Relaxed point defects in GaInN2 (C222)

Each is one defect in a periodic cell, named by the atoms that it adds and removes. Nearby atoms may have rearranged, and its site needn't be the most stable one. Unless it was free, the lattice is the bulk crystal's, which may come from another functional.

One N vacancy (Ga78In78N155, charge +1), loosely relaxed in r2SCAN:
311
Lattice="0 0 9.4904 -14.2358 0 0 -7.1179 -30.8288 0" pbc="T T T"
Ga -18.983 -28.599 0.002
Ga -14.237 -28.599 0.001
Ga -9.492 -28.598 0.002
In -16.609 -26.368 0.001
In -11.866 -26.367 0.001
In -7.12 -26.367 0.002
Ga -18.98 -24.136 0
Ga -14.236 -24.133 0
Ga -9.494 -24.136 0.001
Ga -11.864 -21.886 0
Ga -7.118 -21.898 0
In -7.083 -16.763 0.041
In -16.587 -16.749 0.008
In -9.507 -14.077 0.008
In -4.779 -14.067 0.045
Ga -14.235 -8.941 0
Ga -9.488 -8.933 -0.001
Ga -4.745 -8.93 0.001
Ga -11.863 -6.696 0.001
Ga -7.117 -6.691 0.001
Ga -2.372 -6.693 0.002
In -14.235 -4.465 0.002
In -9.492 -4.463 0.002
In -4.744 -4.461 0.002
Ga -11.865 -2.233 0.002
Ga -7.119 -2.232 0.001
Ga -2.372 -2.232 0.002
Ga -9.492 -0.002 0.002
Ga -4.746 -0.002 0.001
Ga -0.001 -0.002 0.002
N -20.252 -29.646 1.105
N -15.506 -29.646 1.105
N -10.761 -29.646 1.105
N -17.707 -23.08 1.098
N -12.966 -23.073 1.102
N -8.22 -23.081 1.102
N -15.509 -20.704 1.105
N -10.748 -20.709 1.109
N -6.009 -20.722 1.108
N -15.35 -10.117 1.109
N -10.586 -10.12 1.106
N -5.853 -10.105 1.11
N -13.134 -7.755 1.102
N -8.39 -7.746 1.1
N -3.645 -7.747 1.102
N -10.595 -1.186 1.104
N -5.849 -1.186 1.104
N -1.104 -1.186 1.105
N -13.057 -18.056 1.194
N -8.301 -18.057 1.204
N -17.819 -18.048 1.183
N -15.399 -15.41 1.174
N -10.696 -15.413 1.177
N -13.039 -12.767 1.195
N -8.276 -12.779 1.188
N -3.559 -12.77 1.204
N -17.879 -27.547 1.271
N -13.134 -27.547 1.271
N -8.39 -27.547 1.272
N -15.338 -25.178 1.27
N -10.597 -25.177 1.272
N -5.848 -25.177 1.271
N -15.504 -5.653 1.273
N -10.762 -5.652 1.271
N -6.014 -5.651 1.272
N -12.967 -3.285 1.272
N -8.222 -3.283 1.271
N -3.474 -3.284 1.273
In -4.797 -16.719 2.311
In -7.06 -14.111 2.309
Ga -16.61 -28.599 2.374
Ga -11.865 -28.599 2.373
Ga -7.119 -28.598 2.374
Ga -18.982 -26.366 2.374
Ga -14.238 -26.367 2.373
Ga -9.494 -26.366 2.374
Ga -16.608 -24.136 2.371
Ga -11.867 -24.133 2.374
Ga -7.121 -24.137 2.374
In -18.981 -21.921 2.373
In -14.24 -21.902 2.371
In -9.495 -21.915 2.373
In -16.616 -19.386 2.374
In -11.861 -19.387 2.371
In -7.126 -19.415 2.375
In -14.22 -16.726 2.385
In -9.507 -16.731 2.361
In -16.589 -14.097 2.362
In -11.879 -14.101 2.387
In -14.237 -11.439 2.372
In -9.48 -11.439 2.375
In -4.734 -11.413 2.376
In -11.858 -8.923 2.371
In -7.116 -8.905 2.375
In -2.369 -8.911 2.373
Ga -14.232 -6.696 2.374
Ga -9.492 -6.692 2.374
Ga -4.743 -6.692 2.375
Ga -11.864 -4.465 2.374
Ga -7.118 -4.463 2.374
Ga -2.371 -4.465 2.375
Ga -14.237 -2.234 2.374
Ga -9.492 -2.232 2.374
Ga -4.746 -2.231 2.374
In -11.864 -0.002 2.375
In -7.119 -0.001 2.375
In -2.373 -0.001 2.375
N -20.085 -27.546 3.477
N -15.34 -27.547 3.477
N -10.596 -27.546 3.478
N -17.878 -25.178 3.475
N -13.136 -25.178 3.476
N -8.391 -25.178 3.477
N -15.424 -18.053 3.545
N -5.927 -18.05 3.52
N -8.246 -15.411 3.499
N -3.613 -15.417 3.502
N -10.673 -12.773 3.545
N -5.933 -12.777 3.52
N -12.964 -5.653 3.477
N -8.221 -5.65 3.476
N -3.474 -5.651 3.478
N -10.761 -3.284 3.477
N -6.015 -3.283 3.477
N -1.269 -3.285 3.479
N -17.713 -29.645 3.644
N -12.967 -29.645 3.644
N -8.222 -29.645 3.644
N -15.508 -23.077 3.641
N -10.766 -23.079 3.647
N -6.019 -23.081 3.648
N -17.721 -20.714 3.634
N -12.972 -20.709 3.635
N -8.232 -20.72 3.644
N -10.66 -18.058 3.552
N -13.05 -15.413 3.605
N -15.437 -12.768 3.554
N -13.126 -10.117 3.636
N -8.374 -10.113 3.635
N -3.629 -10.106 3.644
N -10.589 -7.751 3.644
N -15.334 -7.749 3.648
N -13.134 -1.186 3.644
N -8.389 -1.186 3.644
N -3.642 -1.186 3.644
N -5.843 -7.745 3.65
Ga -18.983 -28.599 4.747
Ga -14.237 -28.599 4.747
Ga -9.493 -28.598 4.747
In -16.61 -26.369 4.747
In -11.866 -26.366 4.747
In -7.12 -26.367 4.747
Ga -18.98 -24.138 4.746
Ga -14.238 -24.133 4.745
Ga -9.494 -24.135 4.747
Ga -16.606 -21.89 4.743
Ga -11.866 -21.888 4.746
Ga -7.12 -21.895 4.748
In -14.236 -19.382 4.741
In -4.749 -19.39 4.733
In -16.652 -16.753 4.712
In -7.112 -16.752 4.74
In -9.441 -14.074 4.708
In -4.746 -14.075 4.742
In -11.859 -11.442 4.741
In -7.108 -11.437 4.734
Ga -14.234 -8.939 4.745
Ga -9.487 -8.936 4.744
Ga -4.742 -8.934 4.749
Ga -11.862 -6.697 4.746
Ga -7.117 -6.69 4.747
Ga -2.372 -6.694 4.748
In -14.235 -4.466 4.747
In -9.492 -4.463 4.747
In -4.744 -4.46 4.747
Ga -11.865 -2.233 4.747
Ga -7.119 -2.233 4.746
Ga -2.372 -2.232 4.747
Ga -9.492 -0.002 4.747
Ga -4.746 -0.002 4.746
Ga -0.001 -0.002 4.747
In -9.49 -19.39 4.752
In -11.839 -16.746 4.767
In -14.26 -14.082 4.77
In -16.61 -11.438 4.753
N -10.761 -29.646 5.85
N -17.707 -23.08 5.842
N -12.965 -23.077 5.846
N -8.22 -23.08 5.849
N -15.498 -20.712 5.847
N -10.596 -10.114 5.848
N -13.134 -7.752 5.846
N -8.39 -7.746 5.844
N -3.644 -7.748 5.85
N -10.595 -1.186 5.85
N -5.85 -1.186 5.849
N -20.252 -29.646 5.85
N -15.506 -29.646 5.85
N -10.757 -20.711 5.857
N -6.011 -20.706 5.851
N -17.82 -18.061 5.938
N -13.059 -18.053 5.939
N -8.296 -18.057 5.941
N -15.494 -15.414 5.922
N -10.602 -15.411 5.914
N -5.93 -15.414 5.919
N -13.037 -12.772 5.939
N -8.276 -12.766 5.936
N -3.564 -12.769 5.944
N -15.342 -10.115 5.856
N -5.851 -10.119 5.854
N -1.104 -1.186 5.851
N -17.879 -27.547 6.017
N -13.134 -27.547 6.016
N -8.389 -27.547 6.016
N -15.339 -25.178 6.015
N -10.596 -25.178 6.017
N -5.849 -25.179 6.016
N -15.505 -5.653 6.019
N -10.761 -5.653 6.016
N -6.014 -5.649 6.017
N -12.967 -3.285 6.017
N -8.222 -3.283 6.016
N -3.474 -3.283 6.018
Ga -16.61 -28.599 7.12
Ga -11.865 -28.599 7.118
Ga -7.119 -28.598 7.119
Ga -18.982 -26.367 7.119
Ga -14.238 -26.366 7.119
Ga -9.493 -26.367 7.119
Ga -16.608 -24.135 7.117
Ga -11.865 -24.134 7.119
Ga -7.12 -24.138 7.119
In -18.982 -21.916 7.111
In -14.236 -21.906 7.117
In -9.494 -21.911 7.119
In -16.609 -19.393 7.107
In -11.866 -19.383 7.119
In -7.117 -19.392 7.125
In -14.259 -16.722 7.092
In -9.449 -16.728 7.145
In -4.747 -16.73 7.117
In -16.648 -14.097 7.149
In -11.832 -14.103 7.09
In -7.112 -14.096 7.115
In -14.233 -11.442 7.118
In -9.483 -11.434 7.108
In -4.746 -11.436 7.126
In -11.861 -8.92 7.118
In -7.115 -8.91 7.112
In -2.37 -8.916 7.119
Ga -14.234 -6.697 7.119
Ga -9.491 -6.693 7.119
Ga -4.744 -6.691 7.119
Ga -11.864 -4.466 7.119
Ga -7.118 -4.462 7.119
Ga -2.372 -4.464 7.12
Ga -14.237 -2.233 7.119
Ga -9.492 -2.232 7.119
Ga -4.746 -2.231 7.119
In -11.864 -0.001 7.12
In -7.119 -0.002 7.12
In -2.373 -0.001 7.12
N -20.086 -27.546 8.224
N -15.34 -27.547 8.222
N -10.596 -27.547 8.223
N -17.878 -25.179 8.22
N -13.135 -25.178 8.222
N -8.39 -25.179 8.222
N -12.965 -5.653 8.222
N -3.474 -5.65 8.223
N -8.221 -5.65 8.221
N -10.761 -3.284 8.222
N -6.015 -3.283 8.223
N -1.269 -3.284 8.224
N -15.421 -18.058 8.286
N -10.657 -18.053 8.292
N -5.913 -18.055 8.313
N -13.045 -15.412 8.271
N -15.438 -12.772 8.294
N -10.674 -12.767 8.287
N -5.946 -12.773 8.316
N -17.713 -29.645 8.39
N -12.967 -29.645 8.389
N -8.222 -29.645 8.389
N -15.507 -23.078 8.388
N -10.765 -23.078 8.392
N -6.017 -23.081 8.388
N -17.714 -20.72 8.372
N -12.972 -20.709 8.384
N -8.224 -20.715 8.384
N -8.248 -15.416 8.372
N -3.613 -15.409 8.375
N -13.125 -10.117 8.384
N -8.381 -10.106 8.375
N -3.64 -10.112 8.385
N -15.335 -7.75 8.393
N -10.591 -7.749 8.39
N -5.845 -7.746 8.39
N -13.134 -1.186 8.389
N -8.389 -1.187 8.389
N -3.643 -1.186 8.389
Ga -16.606 -21.892 9.489
In -14.237 -19.384 9.489
In -9.488 -19.389 9.484
In -4.737 -19.414 9.487
In -11.878 -16.747 9.472
In -14.215 -14.079 9.471
In -16.609 -11.437 9.485
In -11.857 -11.441 9.489
In -7.124 -11.414 9.488

One Ga vacancy (Ga77In78N156, charge -2, atomic moments summing to 0.7 μB), loosely relaxed in r2SCAN:
311
Lattice="0 0 9.4904 -14.2358 0 0 -7.1179 -30.8288 0" pbc="T T T"
Ga -14.235 -28.597 0.011
In -11.857 -26.361 0.004
Ga -18.996 -24.155 0.004
Ga -9.483 -24.162 0.005
Ga -11.86 -21.899 0
Ga -7.12 -21.912 0.001
In -4.746 -19.405 -0.001
In -16.609 -16.758 0
In -11.861 -16.757 0.001
In -14.233 -14.079 0.001
In -9.489 -14.078 0.001
In -4.746 -14.077 -0.001
In -7.119 -11.431 0
Ga -9.49 -8.929 0
Ga -4.746 -8.93 0
Ga -7.117 -6.686 0
Ga -2.371 -6.686 0
In -9.493 -4.45 -0.001
In -4.741 -4.451 0.001
In -14.233 -4.445 0.009
Ga -11.864 -2.207 0.014
Ga -7.12 -2.237 0
Ga -2.367 -2.21 0.01
Ga -9.491 -0.008 0.007
Ga -4.75 -0.01 0.003
In -7.117 -26.468 0.062
N -20.091 -29.743 0.888
N -15.5 -29.652 1.107
N -10.786 -29.657 1.09
N -8.601 -27.455 1.108
N -17.711 -23.081 1.092
N -12.971 -23.067 1.1
N -8.215 -23.093 1.104
N -15.505 -20.717 1.104
N -10.75 -20.722 1.109
N -6.01 -20.727 1.107
N -15.344 -10.104 1.108
N -10.598 -10.104 1.107
N -5.854 -10.104 1.108
N -13.135 -7.744 1.098
N -8.391 -7.742 1.1
N -3.645 -7.743 1.099
N -10.599 -1.175 1.122
N -5.855 -1.203 1.101
N -1.102 -1.165 1.098
N -17.806 -18.067 1.195
N -13.056 -18.069 1.195
N -8.31 -18.069 1.196
N -15.421 -15.415 1.176
N -10.674 -15.415 1.179
N -5.932 -15.413 1.177
N -13.038 -12.76 1.197
N -8.295 -12.761 1.197
N -3.549 -12.76 1.194
N -17.846 -27.548 1.252
N -13.134 -27.542 1.273
N -15.33 -25.166 1.266
N -5.84 -25.201 1.276
N -10.626 -25.15 1.281
N -15.504 -5.651 1.271
N -10.763 -5.647 1.27
N -6.014 -5.649 1.268
N -12.968 -3.275 1.278
N -8.225 -3.287 1.272
N -3.471 -3.285 1.268
In -19.047 -30.724 2.382
In -9.422 -30.722 2.38
Ga -16.608 -28.6 2.375
Ga -11.861 -28.602 2.372
Ga -18.958 -26.39 2.381
Ga -14.237 -26.362 2.373
Ga -9.513 -26.399 2.365
Ga -7.122 -24.173 2.373
Ga -16.599 -24.124 2.366
Ga -11.873 -24.126 2.378
In -18.985 -21.934 2.372
In -14.236 -21.907 2.372
In -9.487 -21.932 2.371
In -16.612 -19.402 2.372
In -11.858 -19.401 2.371
In -7.115 -19.406 2.372
In -14.235 -16.737 2.37
In -9.487 -16.736 2.373
In -4.745 -16.734 2.372
In -16.607 -14.099 2.371
In -11.86 -14.1 2.373
In -7.117 -14.098 2.374
In -14.235 -11.431 2.371
In -9.49 -11.431 2.372
In -4.744 -11.431 2.371
In -11.863 -8.91 2.371
In -7.117 -8.908 2.371
In -2.373 -8.909 2.372
Ga -14.234 -6.687 2.372
Ga -9.493 -6.687 2.372
Ga -4.743 -6.686 2.372
Ga -11.867 -4.451 2.374
Ga -7.119 -4.457 2.371
Ga -2.367 -4.451 2.372
Ga -14.236 -2.192 2.374
Ga -9.506 -2.217 2.372
Ga -4.73 -2.22 2.373
In -7.116 -0.006 2.371
N -10.625 -27.552 3.498
N -15.338 -27.541 3.475
N -13.144 -25.166 3.479
N -8.399 -25.204 3.47
N -17.844 -25.144 3.466
N -15.414 -18.067 3.547
N -5.921 -18.068 3.549
N -15.429 -12.762 3.549
N -10.683 -12.761 3.549
N -5.939 -12.76 3.549
N -8.222 -5.651 3.475
N -12.967 -5.65 3.474
N -3.473 -5.647 3.474
N -10.764 -3.283 3.477
N -6.013 -3.289 3.471
N -1.266 -3.277 3.469
N -12.972 -29.653 3.638
N -19.859 -27.446 3.639
N -15.501 -23.065 3.645
N -6.024 -23.092 3.639
N -17.722 -20.723 3.633
N -12.967 -20.715 3.639
N -8.225 -20.724 3.636
N -10.664 -18.067 3.55
N -13.048 -15.416 3.566
N -8.301 -15.414 3.569
N -3.558 -15.413 3.566
N -13.127 -10.105 3.636
N -8.381 -10.104 3.635
N -3.636 -10.105 3.637
N -15.336 -7.743 3.645
N -10.591 -7.744 3.644
N -5.844 -7.743 3.644
N -8.38 -1.201 3.641
N -3.641 -1.184 3.625
N -17.683 -29.653 3.657
N -10.763 -23.079 3.65
N -13.137 -1.164 3.651
N -8.381 -29.747 3.858
Ga -14.236 -28.599 4.736
In -7.122 -26.476 4.68
In -16.616 -26.359 4.742
In -11.873 -26.363 4.749
Ga -18.994 -24.161 4.74
Ga -9.482 -24.157 4.74
Ga -14.241 -24.13 4.747
Ga -16.613 -21.899 4.745
Ga -11.86 -21.897 4.748
Ga -7.118 -21.912 4.743
In -14.235 -19.397 4.745
In -9.487 -19.404 4.745
In -4.747 -19.405 4.746
In -16.608 -16.756 4.744
In -11.86 -16.756 4.746
In -7.116 -16.758 4.746
In -14.233 -14.08 4.744
In -9.488 -14.078 4.746
In -4.745 -14.078 4.746
In -16.608 -11.433 4.744
In -11.861 -11.432 4.743
In -7.117 -11.43 4.744
Ga -14.236 -8.93 4.744
Ga -9.489 -8.929 4.744
Ga -4.745 -8.93 4.745
Ga -11.864 -6.685 4.744
Ga -7.117 -6.687 4.744
Ga -2.372 -6.685 4.745
In -9.495 -4.452 4.742
In -14.238 -4.447 4.74
In -4.743 -4.45 4.745
Ga -11.872 -2.211 4.737
Ga -7.116 -2.237 4.742
Ga -2.369 -2.206 4.733
Ga -9.484 -0.011 4.742
Ga -4.741 -0.008 4.737
Ga -7.134 -30.802 4.767
Ga -18.926 -28.591 4.798
Ga -9.533 -28.616 4.797
N -15.485 -29.658 5.838
N -17.713 -23.082 5.841
N -12.963 -23.076 5.846
N -8.217 -23.092 5.841
N -13.137 -7.742 5.844
N -8.39 -7.743 5.845
N -3.644 -7.743 5.844
N -10.588 -1.195 5.848
N -5.852 -1.202 5.845
N -10.831 -29.657 5.891
N -20.226 -29.65 5.874
N -15.501 -20.717 5.851
N -10.749 -20.721 5.856
N -6.011 -20.727 5.851
N -17.805 -18.066 5.939
N -13.056 -18.064 5.942
N -8.312 -18.068 5.943
N -15.421 -15.414 5.923
N -10.675 -15.413 5.924
N -5.932 -15.413 5.923
N -13.038 -12.761 5.939
N -8.294 -12.758 5.941
N -3.55 -12.76 5.942
N -15.344 -10.105 5.853
N -10.598 -10.104 5.852
N -5.853 -10.103 5.853
N -1.1 -1.228 5.875
N -13.16 -27.537 6.006
N -8.405 -27.54 6.034
N -15.34 -25.165 6.016
N -10.6 -25.171 6.013
N -5.86 -25.19 6.002
N -10.759 -5.65 6.015
N -6.013 -5.651 6.013
N -15.505 -5.647 6.014
N -12.96 -3.292 6.007
N -8.219 -3.292 6.014
N -3.474 -3.285 6.012
N -17.815 -27.536 6.065
Ga -16.563 -28.599 7.119
Ga -11.913 -28.599 7.119
Ga -7.117 -28.593 7.116
Ga -18.983 -26.36 7.108
Ga -14.238 -26.354 7.119
Ga -9.491 -26.362 7.125
Ga -7.121 -24.177 7.116
Ga -16.614 -24.134 7.116
Ga -11.859 -24.136 7.119
In -18.991 -21.935 7.119
In -14.237 -21.916 7.117
In -9.486 -21.936 7.114
In -16.611 -19.403 7.116
In -11.86 -19.402 7.116
In -7.117 -19.407 7.118
In -14.236 -16.735 7.119
In -9.489 -16.734 7.119
In -4.745 -16.735 7.118
In -16.607 -14.099 7.118
In -11.862 -14.098 7.118
In -7.118 -14.097 7.118
In -14.234 -11.432 7.115
In -9.49 -11.429 7.116
In -4.746 -11.429 7.118
In -11.863 -8.909 7.115
In -7.118 -8.909 7.117
In -2.372 -8.909 7.117
Ga -14.234 -6.682 7.118
Ga -9.492 -6.687 7.118
Ga -4.744 -6.687 7.117
Ga -11.861 -4.453 7.118
Ga -7.117 -4.461 7.117
Ga -2.371 -4.453 7.119
Ga -14.236 -2.244 7.122
Ga -9.491 -2.231 7.117
Ga -4.741 -2.23 7.115
In -11.856 -0.004 7.136
In -7.115 -0.011 7.117
In -2.379 -0.003 7.094
N -20.068 -27.538 8.201
N -15.316 -27.537 8.231
N -10.656 -27.537 8.173
N -17.876 -25.169 8.221
N -13.135 -25.167 8.22
N -8.381 -25.189 8.231
N -8.221 -5.65 8.221
N -3.476 -5.651 8.219
N -12.966 -5.645 8.222
N -10.76 -3.282 8.223
N -6.014 -3.291 8.219
N -1.275 -3.293 8.234
N -17.646 -29.658 8.349
N -15.415 -18.067 8.293
N -10.665 -18.067 8.295
N -5.922 -18.069 8.293
N -13.047 -15.414 8.314
N -8.302 -15.413 8.313
N -3.558 -15.413 8.313
N -15.428 -12.761 8.294
N -10.683 -12.76 8.294
N -5.941 -12.759 8.295
N -12.989 -29.658 8.401
N -8.246 -29.649 8.358
N -15.51 -23.075 8.388
N -10.761 -23.082 8.393
N -6.024 -23.092 8.391
N -17.723 -20.723 8.376
N -12.97 -20.719 8.381
N -8.227 -20.728 8.381
N -13.126 -10.105 8.38
N -8.382 -10.104 8.382
N -3.635 -10.104 8.382
N -15.334 -7.743 8.389
N -10.592 -7.744 8.389
N -5.845 -7.744 8.389
N -13.133 -1.219 8.369
N -8.383 -1.201 8.388
N -3.648 -1.195 8.386
Ga -18.933 -28.601 9.437
Ga -9.543 -28.592 9.439
Ga -7.115 -30.804 9.468
In -16.602 -26.359 9.485
Ga -14.234 -24.13 9.489
Ga -16.615 -21.898 9.487
In -14.235 -19.401 9.488
In -9.487 -19.404 9.488
In -7.116 -16.757 9.489
In -16.607 -11.431 9.488
In -11.861 -11.431 9.488
Ga -14.235 -8.931 9.489
Ga -11.863 -6.685 9.489

One In vacancy (Ga78In77N156, charge -3), relaxed in r2SCAN:
311
Lattice="0 0 9.4904 -14.2358 0 0 -7.1179 -30.8288 0" pbc="T T T"
Ga -16.608 -30.824 0.001
Ga -11.863 -30.823 0
Ga -7.118 -30.822 -0.001
Ga -14.235 -28.591 0
Ga -9.49 -28.589 -0.001
In -16.608 -26.351 0
Ga -18.976 -24.12 0.002
Ga -14.238 -24.128 0
Ga -16.599 -21.89 0.007
In -14.235 -19.381 0.001
In -9.455 -19.385 0.012
In -16.632 -16.757 0.001
In -14.238 -14.097 0.001
In -4.777 -14.094 0.006
In -7.119 -11.455 0.003
In -11.873 -11.446 0.013
Ga -14.235 -8.939 -0.001
Ga -9.492 -8.942 0.004
Ga -4.744 -8.944 -0.001
Ga -11.862 -6.697 0
Ga -7.116 -6.698 0
Ga -2.374 -6.698 0
In -14.235 -4.467 -0.001
In -9.49 -4.465 0
In -4.744 -4.465 -0.001
Ga -11.863 -2.228 0.001
Ga -7.118 -2.228 0
N -20.25 -29.644 1.103
N -15.505 -29.646 1.103
N -10.76 -29.645 1.103
N -17.701 -23.101 1.109
N -12.976 -23.099 1.101
N -8.224 -23.103 1.101
N -10.775 -20.753 1.092
N -6.002 -20.768 1.118
N -15.499 -20.723 1.116
N -15.334 -10.098 1.108
N -10.606 -10.091 1.114
N -5.849 -10.095 1.107
N -13.134 -7.729 1.101
N -8.39 -7.728 1.101
N -3.641 -7.733 1.101
N -10.594 -1.179 1.104
N -5.848 -1.179 1.104
N -1.104 -1.177 1.103
N -8.311 -18.162 1.199
N -17.809 -18.081 1.201
N -13.054 -18.072 1.199
N -15.421 -15.426 1.182
N -10.676 -15.416 1.184
N -5.952 -15.336 1.152
N -13.041 -12.773 1.209
N -8.315 -12.729 1.213
N -3.532 -12.74 1.186
N -17.876 -27.554 1.268
N -13.133 -27.552 1.269
N -8.387 -27.552 1.268
N -15.338 -25.193 1.272
N -10.599 -25.188 1.27
N -5.845 -25.192 1.268
N -15.506 -5.636 1.27
N -10.76 -5.634 1.27
N -6.014 -5.634 1.27
N -12.967 -3.271 1.269
N -8.22 -3.272 1.27
N -3.475 -3.27 1.268
In -4.893 -16.733 2.237
In -7.128 -19.388 2.347
In -9.363 -16.751 2.255
In -7.115 -14.12 2.341
In -18.981 -30.821 2.372
In -14.236 -30.823 2.372
In -9.49 -30.82 2.372
Ga -16.608 -28.591 2.373
Ga -11.865 -28.591 2.371
Ga -7.117 -28.587 2.372
Ga -18.978 -26.357 2.371
Ga -14.237 -26.36 2.375
Ga -9.495 -26.358 2.369
Ga -16.603 -24.122 2.376
Ga -11.867 -24.117 2.373
Ga -7.12 -24.125 2.369
In -18.978 -21.901 2.386
In -14.23 -21.883 2.378
In -9.491 -21.881 2.368
In -16.628 -19.379 2.382
In -11.818 -19.372 2.367
In -14.228 -16.736 2.388
In -16.647 -14.131 2.366
In -11.846 -14.126 2.385
In -14.243 -11.461 2.377
In -4.745 -11.457 2.371
In -9.5 -11.441 2.391
In -11.869 -8.931 2.379
In -7.116 -8.93 2.371
In -2.371 -8.937 2.372
Ga -14.236 -6.698 2.373
Ga -9.491 -6.698 2.373
Ga -4.743 -6.697 2.371
Ga -11.863 -4.461 2.372
Ga -7.116 -4.461 2.374
Ga -2.372 -4.46 2.371
Ga -14.236 -2.226 2.372
Ga -9.489 -2.228 2.372
Ga -4.743 -2.227 2.373
N -20.084 -27.55 3.476
N -15.339 -27.556 3.478
N -10.597 -27.553 3.475
N -17.874 -25.191 3.475
N -13.138 -25.186 3.475
N -8.393 -25.194 3.471
N -5.923 -18.082 3.547
N -10.638 -18.039 3.524
N -3.606 -15.454 3.518
N -15.439 -12.78 3.543
N -12.966 -5.635 3.474
N -8.219 -5.636 3.475
N -3.473 -5.634 3.474
N -10.759 -3.271 3.476
N -6.012 -3.271 3.477
N -1.268 -3.271 3.476
N -17.711 -29.646 3.642
N -12.966 -29.647 3.641
N -8.221 -29.642 3.642
N -15.507 -23.085 3.645
N -10.765 -23.094 3.642
N -6.014 -23.118 3.644
N -12.962 -20.713 3.634
N -15.42 -18.067 3.556
N -13.034 -15.43 3.589
N -8.307 -15.413 3.567
N -10.681 -12.771 3.568
N -5.952 -12.739 3.556
N -13.129 -10.109 3.642
N -8.387 -10.08 3.64
N -3.636 -10.098 3.64
N -15.335 -7.733 3.644
N -10.595 -7.728 3.646
N -5.844 -7.727 3.642
N -13.132 -1.177 3.642
N -8.386 -1.179 3.642
N -3.64 -1.177 3.642
N -8.219 -20.759 3.651
N -17.724 -20.723 3.654
Ga -16.608 -30.825 4.746
Ga -11.863 -30.823 4.746
Ga -7.117 -30.822 4.745
Ga -18.981 -28.589 4.743
Ga -14.235 -28.593 4.745
Ga -9.491 -28.587 4.745
In -16.605 -26.351 4.746
In -11.868 -26.351 4.742
In -7.118 -26.347 4.744
Ga -18.976 -24.125 4.749
Ga -14.237 -24.113 4.745
Ga -9.496 -24.126 4.741
Ga -11.86 -21.875 4.742
Ga -7.119 -21.905 4.745
In -14.236 -19.377 4.747
In -9.472 -19.369 4.717
In -16.677 -16.755 4.73
In -7.119 -16.759 4.745
In -14.237 -14.103 4.746
In -4.764 -14.113 4.714
In -16.61 -11.461 4.739
In -7.119 -11.435 4.746
Ga -14.235 -8.947 4.744
Ga -9.493 -8.936 4.75
Ga -4.743 -8.937 4.744
Ga -11.863 -6.696 4.746
Ga -7.116 -6.698 4.746
Ga -2.372 -6.698 4.744
In -14.235 -4.465 4.744
In -9.49 -4.466 4.744
In -4.744 -4.466 4.745
Ga -11.863 -2.227 4.746
Ga -7.118 -2.228 4.746
Ga -2.371 -2.226 4.744
Ga -16.612 -21.875 4.751
In -4.766 -19.368 4.775
In -11.793 -16.756 4.759
In -9.475 -14.115 4.776
In -11.862 -11.462 4.756
N -20.25 -29.643 5.847
N -15.505 -29.647 5.849
N -10.76 -29.644 5.848
N -17.708 -23.093 5.85
N -12.967 -23.086 5.844
N -8.223 -23.118 5.846
N -6.02 -20.759 5.839
N -10.75 -20.723 5.839
N -15.34 -10.108 5.849
N -13.135 -7.734 5.845
N -8.39 -7.726 5.849
N -3.64 -7.728 5.846
N -10.594 -1.179 5.849
N -5.847 -1.179 5.849
N -1.103 -1.176 5.848
N -15.511 -20.713 5.859
N -13.05 -18.066 5.935
N -8.313 -18.083 5.943
N -15.439 -15.429 5.905
N -5.931 -15.413 5.922
N -13.036 -12.781 5.949
N -3.56 -12.769 5.923
N -8.288 -12.74 5.935
N -10.599 -10.098 5.853
N -5.85 -10.08 5.852
N -17.874 -27.553 6.013
N -13.134 -27.554 6.013
N -8.387 -27.55 6.013
N -15.335 -25.186 6.014
N -10.6 -25.192 6.013
N -5.845 -25.193 6.017
N -17.832 -18.038 5.964
N -10.632 -15.454 5.974
N -15.504 -5.635 6.015
N -10.761 -5.634 6.016
N -6.014 -5.635 6.016
N -12.967 -3.271 6.014
N -8.22 -3.273 6.014
N -3.474 -3.271 6.013
In -18.982 -30.821 7.117
In -14.235 -30.823 7.118
In -9.49 -30.819 7.117
Ga -16.608 -28.592 7.118
Ga -11.865 -28.59 7.116
Ga -7.117 -28.587 7.117
Ga -18.977 -26.358 7.118
Ga -14.238 -26.36 7.117
Ga -9.494 -26.357 7.116
Ga -16.606 -24.118 7.117
Ga -11.869 -24.122 7.114
Ga -7.117 -24.125 7.12
In -18.983 -21.881 7.124
In -14.243 -21.884 7.114
In -9.494 -21.901 7.105
In -16.653 -19.37 7.124
In -11.844 -19.378 7.112
In -7.108 -19.386 7.145
In -14.243 -16.735 7.102
In -16.63 -14.124 7.105
In -11.828 -14.132 7.126
In -7.123 -14.121 7.148
In -14.231 -11.461 7.117
In -9.491 -11.458 7.122
In -4.74 -11.44 7.103
In -11.864 -8.936 7.119
In -7.121 -8.93 7.122
In -2.367 -8.932 7.112
Ga -14.234 -6.698 7.116
Ga -9.492 -6.697 7.12
Ga -4.744 -6.698 7.118
Ga -11.863 -4.46 7.118
Ga -7.116 -4.461 7.119
Ga -2.372 -4.461 7.117
Ga -14.236 -2.226 7.117
Ga -9.489 -2.228 7.117
Ga -4.743 -2.227 7.118
In -4.873 -16.75 7.234
In -9.342 -16.733 7.253
N -20.084 -27.552 8.221
N -15.34 -27.554 8.222
N -10.596 -27.553 8.221
N -17.874 -25.188 8.219
N -13.136 -25.192 8.217
N -8.393 -25.192 8.221
N -12.965 -5.635 8.219
N -8.219 -5.634 8.22
N -3.474 -5.634 8.22
N -10.759 -3.271 8.222
N -6.013 -3.27 8.222
N -1.268 -3.271 8.221
N -5.923 -18.162 8.292
N -15.416 -18.071 8.293
N -10.659 -18.081 8.291
N -13.054 -15.425 8.311
N -3.563 -15.414 8.307
N -8.284 -15.336 8.339
N -15.434 -12.772 8.283
N -10.708 -12.739 8.306
N -5.928 -12.727 8.278
N -17.711 -29.647 8.387
N -12.966 -29.646 8.387
N -8.22 -29.644 8.387
N -15.498 -23.099 8.389
N -10.772 -23.101 8.382
N -6.013 -23.104 8.389
N -17.697 -20.752 8.399
N -8.236 -20.767 8.372
N -12.973 -20.724 8.376
N -13.136 -10.098 8.383
N -8.387 -10.096 8.387
N -3.63 -10.091 8.378
N -15.336 -7.729 8.388
N -10.594 -7.732 8.39
N -5.844 -7.729 8.39
N -13.132 -1.178 8.387
N -8.387 -1.179 8.387
N -3.641 -1.177 8.387
Ga -18.981 -28.59 9.489
In -11.865 -26.351 9.488
In -7.118 -26.349 9.489
Ga -9.496 -24.12 9.489
Ga -11.873 -21.891 9.485
Ga -7.119 -21.89 9.489
In -4.78 -19.384 9.481
In -11.841 -16.759 9.487
In -9.464 -14.096 9.483
In -16.601 -11.446 9.482
Ga -2.371 -2.227 9.489
